Relaxed structures from a DFT study of these cases:
- MoCl5 adsorbed on a full inhibitor layer of 3-hexyne (bound by hexyne + H* → C6H11*; 2.7 per nm²) on amorphous TiO2 with 4.1 OH per nm²
- the reaction O-H* + MoCl5 → O-MoCl4* + HCl at a full inhibitor layer of 3-hexyne (bound by hexyne + H* → C6H11*; 2.7 per nm²) on amorphous TiO2 with 4.1 OH per nm²
- the reaction MoCl5 → MoCl4* + Cl* at a full inhibitor layer of 3-hexyne (bound by hexyne + H* → C6H11*; 2.7 per nm²) on amorphous TiO2 with 4.1 OH per nm²
- the reaction O-[C6H11]* + MoCl5 → O-MoCl4* + [C6H11]Cl at a full inhibitor layer of 3-hexyne (bound by hexyne + H* → C6H11*; 2.7 per nm²) on amorphous TiO2 with 4.1 OH per nm²
- MoCl5 adsorbed on a full inhibitor layer of 3-hexyne (bound by hexyne + H* → C6H11*; 2.7 per nm²), less one molecule per cell, on amorphous TiO2 with 4.1 OH per nm²
- the reaction MoCl5 → MoCl4* + Cl* at a full inhibitor layer of 3-hexyne (bound by hexyne + H* → C6H11*; 2.7 per nm²), less one molecule per cell, on amorphous TiO2 with 4.1 OH per nm²
- the reaction O-H* + MoCl5 → O-MoCl4* + HCl at a full inhibitor layer of 3-hexyne (bound by hexyne + H* → C6H11*; 2.7 per nm²), less one molecule per cell, on amorphous TiO2 with 4.1 OH per nm²
- the reaction O-[C6H11]* + MoCl5 → O-MoCl4* + [C6H11]Cl at a full inhibitor layer of 3-hexyne (bound by hexyne + H* → C6H11*; 2.7 per nm²), less one molecule per cell, on amorphous TiO2 with 4.1 OH per nm²

They can include metastable forms and reference structures, such as a clean host or a free molecule. Learned potentials proposed many of the starting structures, and made any amorphous part.

A slab (C18Cl5H36MoO75Ti36, net moment 1 μB), relaxed in r2SCAN+rVV10 with the first 47 atoms held:
171
Lattice="13 0 0 -6.5 11.2583 0 0 0 30" pbc="T T F"
O 7.145 3.862 6
O -3.152 5.491 6.403
O 4.19 3.112 6.476
O 3.922 0.177 6.751
Ti 8.773 4.061 6.781
O -2.293 8.465 6.923
O 9.6 2.466 7.042
Ti 5.65 3.967 7.069
Ti -2.344 6.75 7.475
Ti 3.905 1.723 7.724
O 5.365 5.664 7.66
Ti -2.189 10.043 7.885
O -0.652 6.258 7.987
Ti 9.406 1.253 8.396
O 8.118 4.448 8.43
O 4.618 8.38 8.356
O 4.009 11.092 8.418
O 5.609 2.754 8.466
O 7.615 0.843 8.588
O 2.293 1.978 8.579
O -0.467 9.516 8.633
O -3.709 9.711 8.83
Ti 5.281 6.845 9.042
O 4.681 0.531 9.054
O -3.212 6.684 9.059
O 7.301 7.459 9.077
O 1.489 4.777 9.332
O 6.505 10.214 9.357
Ti 4.756 9.804 9.48
Ti 6.247 1.338 9.596
Ti 8.244 5.801 9.605
Ti 0.101 5.889 9.558
Ti -5.105 9.102 9.731
O 9.809 2.031 9.945
O 3.756 6.204 9.909
Ti 1.299 1.832 10.098
Ti 0.307 9.35 10.187
O 2.165 9.78 10.227
O -0.526 1.768 10.281
O 6.402 5.481 10.282
O 0.693 7.411 10.531
Ti 2.87 4.807 10.566
O -1.097 5.112 10.661
O 4.293 3.589 10.766
O 5.373 8.192 10.752
O -0.17 11.157 10.923
O 1.778 0.325 10.963
O 6.782 2.579 11.061
Ti 10.99 1.427 11.2
O 8.898 5.039 11.156
O 1.806 3.081 11.344
O -1.377 8.988 11.303
O 4.382 10.728 11.266
Ti 5.802 4.266 11.445
O -4.393 8.769 11.428
Ti -2.456 4.953 11.835
Ti 2.671 10.166 11.959
O 8.767 0.744 12.148
O 10.698 3.057 12.143
O 1.964 5.531 12.097
Ti 1.542 7.309 12.26
O 3.133 8.153 12.347
Ti -2.86 8.573 12.337
O 4.687 5.608 12.354
Ti 5.086 7.529 12.382
O 0.935 9.348 12.429
O -2.45 6.769 12.52
Ti -0.736 10.395 12.63
Ti 2.147 0.058 12.735
Ti 7.447 1.873 12.676
O -2.689 10.574 12.793
O 6.802 7.004 12.992
O 11.93 1.194 13.092
Ti 1.856 3.365 13.216
O 6.315 3.886 13.305
O 6.251 0.75 13.427
O 5.448 8.986 13.524
O 2.13 1.616 13.6
O -5.585 10.336 13.633
O -2.233 4.753 13.784
O 0.482 6.861 13.821
Ti -1.469 3.004 13.876
O 0.25 3.694 13.952
H 0.353 5.912 13.995
O -1.098 9.112 14.039
O 3.487 10.563 14.02
Ti 5.434 10.845 14.001
O 8.355 2.637 14.128
O -3.787 8.19 14.055
Ti 7.289 8.356 14.064
O 3.23 4 14.209
Ti 4.742 4.96 14.178
Ti -2.959 6.436 14.416
O 4.294 6.678 14.637
H 7.081 0.418 14.931
Ti 7.454 4.188 15.049
O 8.496 5.637 15.002
H 4.578 0.962 15.193
Ti -0.255 8.097 15.233
O 1.337 9.023 15.312
O 10.739 2.425 15.36
O -1.696 6.875 15.55
O 7.832 0.406 15.552
H -3.11 10.082 15.602
Ti 2.708 10.122 15.637
O 12.349 0.016 15.672
O 5.845 4.718 15.651
O 6.715 7.992 15.72
Ti 9.015 1.911 15.815
H 0.585 2.103 15.927
H 2.384 0.2 16.022
Ti 4.971 7.521 16.133
C 4.487 0.583 16.212
O 4.012 9.035 16.283
C -3.214 10.907 16.313
H 5.409 0.064 16.483
O 8.129 3.251 16.541
O 9.705 0.387 16.891
C 12.74 0.434 16.91
H 4.383 1.44 16.876
Cl 1.147 6.509 16.905
C 0.426 1.776 16.956
H -3.7 8.381 16.985
H 3.206 4.353 17.106
O -0.716 8.793 17.127
H 10.603 0.366 17.275
H 1.421 1.633 17.387
H -1.33 2.982 17.443
H 0.204 3.828 17.589
O 4.826 6.651 17.672
C -3.433 10.29 17.658
C -0.292 2.87 17.752
H 5.482 9.953 17.757
C -3.689 9.002 17.879
C 5.979 10.895 17.964
H 3.336 2.908 18.117
C 3.32 3.998 18.133
H 5.465 4.234 18.179
H 7.784 6.75 18.256
Mo 0.077 8.068 18.472
H 2.44 4.319 18.695
H -0.273 2.67 18.823
C 4.598 4.542 18.771
H 6.868 8.132 18.84
Cl 2.105 9.052 18.778
C 4.606 6.035 18.863
Cl 3.145 0.167 18.997
C 7.723 7.49 19.058
C -3.989 8.305 19.158
H -3.163 7.626 19.401
C 6.265 11.195 19.395
H 0.42 0.801 19.494
Cl -0.734 6.181 19.48
H 10.929 1.02 19.84
H 4.722 4.12 19.769
H 4.487 7.863 19.825
H 6.815 10.347 19.818
C 4.422 6.786 19.956
H 7.514 6.964 19.991
H -4.043 9.024 19.977
H 4.312 10.541 20.107
C 11.476 0.145 20.197
Cl -0.748 9.319 20.197
H 11.698 0.291 21.255
C 4.15 6.305 21.34
H 3.977 5.227 21.354
H 3.22 6.767 21.694
H 6.203 6.155 22.036
C 5.278 6.665 22.311
H 5.475 7.74 22.296
H 5.023 6.383 23.334

A slab (C12Cl4H25MoO75Ti36, net moment 1 μB), relaxed in r2SCAN+rVV10 with the first 47 atoms held:
153
Lattice="13 0 0 -6.5 11.2583 0 0 0 30" pbc="T T F"
O 7.145 3.862 6
O -3.152 5.491 6.403
O 4.19 3.112 6.476
O 3.922 0.177 6.751
Ti 8.773 4.061 6.781
O -2.293 8.465 6.923
O 9.6 2.466 7.042
Ti 5.65 3.967 7.07
Ti -2.344 6.75 7.475
Ti 3.905 1.723 7.724
O 5.365 5.664 7.66
Ti -2.189 10.043 7.885
O -0.652 6.258 7.987
Ti 9.406 1.253 8.396
O 8.118 4.448 8.43
O 4.618 8.38 8.356
O 4.009 11.092 8.418
O 5.609 2.754 8.466
O 7.615 0.843 8.588
O 2.293 1.978 8.579
O -0.467 9.516 8.633
O -3.709 9.711 8.83
Ti 5.281 6.845 9.042
O 4.681 0.531 9.054
O -3.212 6.684 9.059
O 7.301 7.459 9.077
O 1.489 4.777 9.332
O 6.505 10.214 9.357
Ti 4.756 9.804 9.48
Ti 6.247 1.338 9.596
Ti 8.244 5.801 9.605
Ti 0.101 5.889 9.558
Ti -5.105 9.102 9.731
O 9.809 2.031 9.945
O 3.756 6.204 9.909
Ti 1.299 1.832 10.098
Ti 0.307 9.35 10.187
O 2.165 9.78 10.227
O -0.526 1.768 10.281
O 6.402 5.481 10.282
O 0.693 7.411 10.531
Ti 2.87 4.807 10.566
O -1.097 5.112 10.661
O 4.293 3.589 10.766
O 5.373 8.192 10.752
O -0.17 11.157 10.923
O 1.778 0.325 10.963
O 6.78 2.563 11.066
Ti 10.99 1.432 11.205
O 8.894 5.032 11.153
O 1.806 3.087 11.335
O -1.387 8.992 11.259
O 4.384 10.726 11.287
Ti 5.81 4.255 11.442
O -4.378 8.792 11.427
Ti -2.46 4.948 11.832
Ti 2.656 10.165 11.96
O 10.696 3.06 12.144
O 1.958 5.526 12.101
O 8.753 0.742 12.155
Ti 1.528 7.303 12.281
O 3.119 8.132 12.348
Ti -2.828 8.578 12.332
O 4.696 5.582 12.372
Ti 5.085 7.502 12.368
O 0.925 9.351 12.425
O -2.459 6.765 12.513
Ti -0.741 10.429 12.606
Ti 2.142 0.048 12.721
Ti 7.444 1.883 12.703
O -2.677 10.608 12.765
O 6.804 7.007 12.972
O 11.9 1.2 13.104
Ti 1.856 3.373 13.205
O 6.357 3.856 13.293
O 6.262 0.743 13.465
O 5.412 8.953 13.518
O 2.125 1.618 13.559
O -5.613 10.332 13.602
O -2.253 4.752 13.786
Ti -1.468 3.011 13.889
O 0.248 3.695 13.947
O 0.54 6.865 13.905
O -1.172 9.039 13.903
Ti 5.387 10.806 13.945
H 0.33 5.923 14.031
O -3.801 8.192 14.047
Ti 7.288 8.364 14.045
O 3.443 10.523 14.038
O 8.4 2.613 14.152
O 3.232 3.985 14.211
Ti 4.754 4.931 14.198
Ti -2.985 6.443 14.407
O 4.324 6.636 14.689
H 7.09 0.439 15.017
O 8.468 5.646 14.987
Ti 7.48 4.161 15.057
Ti -0.348 8.154 15.201
O 1.251 9.061 15.316
O 10.808 2.45 15.417
O -1.703 6.873 15.532
O 7.84 0.431 15.638
O 5.795 11.105 15.637
O 5.851 4.61 15.653
O 6.709 8.045 15.708
Ti 2.66 10.114 15.665
H 0.586 1.901 15.797
Ti 9.076 1.922 15.844
H 1.865 0.746 16.017
Ti 4.98 7.56 16.148
O 3.873 8.967 16.385
C 1.018 1.216 16.532
O 8.195 3.265 16.559
O -1.164 9.301 16.742
C -0.009 0.152 16.774
O 9.783 0.385 16.878
H 10.697 0.358 17.204
H 2.161 2.825 17.354
Cl 0.617 7.053 17.505
C 1.519 2.023 17.722
O 4.974 6.627 17.655
H 4.917 3.744 17.756
H 5.415 9.965 17.774
C 6.188 10.721 17.888
H 0.694 2.483 18.268
Mo -0.633 8.986 18.343
H 2.107 1.425 18.416
C 4.944 3.728 18.846
Cl 1.398 9.927 18.821
C 4.639 6.227 18.915
H 3.176 7.687 19.032
H 6.488 5.223 19.068
H 5.592 2.907 19.156
H 3.936 3.525 19.214
H -5.109 10.538 19.163
C -6.172 10.789 19.244
C 5.454 5.064 19.391
Cl -1.678 10.734 19.426
H 0.292 0.545 19.647
C 3.65 6.86 19.555
Cl -1.808 7.51 19.61
H 6.181 8.801 19.837
C 6.151 9.826 20.214
H 5.1 10.089 20.358
H 5.457 5.048 20.482
H 2.054 6.328 20.834
C 3.127 6.545 20.915
H 6.641 9.844 21.188
H 3.592 5.641 21.313
H 2.846 8.617 21.509
C 3.319 7.71 21.891
H 4.379 7.923 22.035
H 2.878 7.484 22.864

A molecule (C6ClH11), relaxed in r2SCAN+rVV10:
18
C6ClH11
H 0.002 -1.249 -1.103
C 1.206 -1.942 1.503
C -0.241 -1.792 1.023
C -0.343 -0.869 -0.143
C -0.765 0.393 -0.152
C -0.803 1.3 -1.337
C 0.175 2.47 -1.24
H 1.852 -2.303 0.7
H 1.27 -2.649 2.332
H 1.597 -0.981 1.841
H -0.864 -1.427 1.84
H -0.627 -2.775 0.735
H -0.578 0.696 -2.22
H -1.821 1.684 -1.46
H 1.199 2.108 -1.141
H -0.049 3.094 -0.375
H 0.115 3.092 -2.133
Cl -1.324 1.151 1.329
